Relaxed structures: P63/mmc TaS2(0001) on Fm-3m ZrC(100)

6 cells of TaS2(0001) on 5 of ZrC(100), with [11-20] along [011]; the film is strained by +0.2% and −3.6% in the plane and +1.6% along its normal. The learned potential PET-MAD placed the film on the substrate, for up to three pairs of terminations. DFT then relaxed up to 6 Å on each side of the interface, with the rest of the substrate held and the rest of the film rigid, and the same atoms of each slab alone.

The interface (25 C, 24 S, 12 Ta and 25 Zr atoms), relaxed in r2SCAN+rVV10:
86
Lattice="3.3272 0 0 0 16.6358 0 0 0 34.56" pbc="T T F"
C 1.662 1.66 6.583
C 1.662 4.987 6.583
C 1.662 8.315 6.583
C 1.662 11.642 6.583
C 1.662 14.969 6.583
Zr 3.324 -0.001 6.659
Zr 3.324 3.326 6.659
Zr 3.324 6.654 6.659
Zr 3.324 9.981 6.659
Zr 3.324 13.308 6.659
C 3.324 3.325 8.914
C 3.324 6.652 8.914
C 3.324 9.98 8.914
C 3.324 13.307 8.914
C 3.324 16.634 8.914
Zr 1.662 1.665 8.952
Zr 1.662 4.992 8.952
Zr 1.662 8.319 8.952
Zr 1.662 11.646 8.952
Zr 1.662 14.973 8.952
Zr 0 0 11.272
C 1.664 1.664 11.272
Zr 0 3.327 11.272
C 1.664 4.991 11.272
Zr 0 6.654 11.272
C 1.664 8.318 11.272
Zr 0 9.982 11.272
C 1.664 11.645 11.272
Zr 0 13.309 11.272
C 1.664 14.972 11.272
C 3.322 0.001 13.625
Zr 1.663 1.662 13.621
C 0.005 3.328 13.61
Zr 1.661 4.991 13.62
C 3.322 6.654 13.62
Zr 1.669 8.318 13.635
C 0.009 9.98 13.647
Zr 1.665 11.644 13.648
Zr 1.665 14.971 13.638
C 0.004 13.308 13.653
C 1.65 1.681 15.868
C 1.659 4.987 15.866
C 1.688 8.302 15.89
C 1.636 11.645 15.913
C 1.694 14.994 15.894
Zr 3.295 0.013 15.976
Zr 0.031 3.325 15.959
Zr 3.294 6.636 15.975
Zr 0.032 9.964 16.003
Zr 0.016 13.317 16.004
S 0.814 3.385 18.626
S 2.533 0.542 18.674
S 2.533 6.241 18.66
S 0.796 9.056 18.777
S 0.799 14.404 18.813
S 2.525 11.753 18.904
Ta 0.849 1.521 20.23
Ta 2.496 4.328 20.203
Ta 0.845 7.125 20.271
Ta 2.485 9.866 20.422
Ta 2.487 15.387 20.35
Ta 0.842 12.621 20.49
S 2.51 0.678 21.819
S 0.833 3.416 21.753
S 2.51 6.159 21.793
S 0.822 8.904 21.934
S 2.505 11.701 22.038
S 0.826 14.543 21.955
S 2.491 2.533 24.861
S 0.828 5.305 24.861
S 2.491 8.078 24.861
S 0.828 10.851 24.861
S 2.491 13.623 24.861
S 0.828 16.396 24.861
Ta 0.826 1.622 26.425
Ta 2.49 4.395 26.425
Ta 0.826 7.167 26.425
Ta 2.49 9.94 26.425
Ta 0.826 12.713 26.425
Ta 2.49 15.485 26.425
S 2.491 2.532 28.004
S 0.827 5.305 28.004
S 2.491 8.078 28.004
S 0.827 10.85 28.004
S 2.491 13.623 28.004
S 0.827 16.396 28.004

The strained slab of P63/mmc TaS2(0001) alone (24 S and 12 Ta atoms), relaxed in r2SCAN+rVV10:
36
Lattice="3.3272 0 0 0 16.6358 0 0 0 22.4" pbc="T T F"
S 2.504 0.69 6.573
S 0.84 3.463 6.573
S 2.503 6.236 6.573
S 0.84 9.009 6.574
S 2.503 11.782 6.573
S 0.84 14.554 6.573
Ta 0.84 1.604 8.148
Ta 2.503 4.377 8.148
Ta 0.839 7.15 8.148
Ta 2.503 9.923 8.149
Ta 0.839 12.694 8.149
Ta 2.503 15.467 8.149
S 2.503 0.69 9.716
S 0.839 3.462 9.715
S 2.503 6.235 9.715
S 0.839 9.008 9.716
S 2.503 11.781 9.717
S 0.839 14.553 9.716
S 2.506 2.546 12.686
S 0.842 5.319 12.686
S 2.506 8.091 12.686
S 0.842 10.864 12.686
S 2.506 13.636 12.686
S 0.842 16.409 12.686
Ta 0.84 1.635 14.251
Ta 2.504 4.408 14.251
Ta 0.84 7.181 14.251
Ta 2.504 9.953 14.251
Ta 0.84 12.726 14.251
Ta 2.504 15.499 14.251
S 2.505 2.546 15.829
S 0.842 5.318 15.829
S 2.505 8.091 15.829
S 0.842 10.864 15.829
S 2.505 13.636 15.829
S 0.842 16.409 15.829
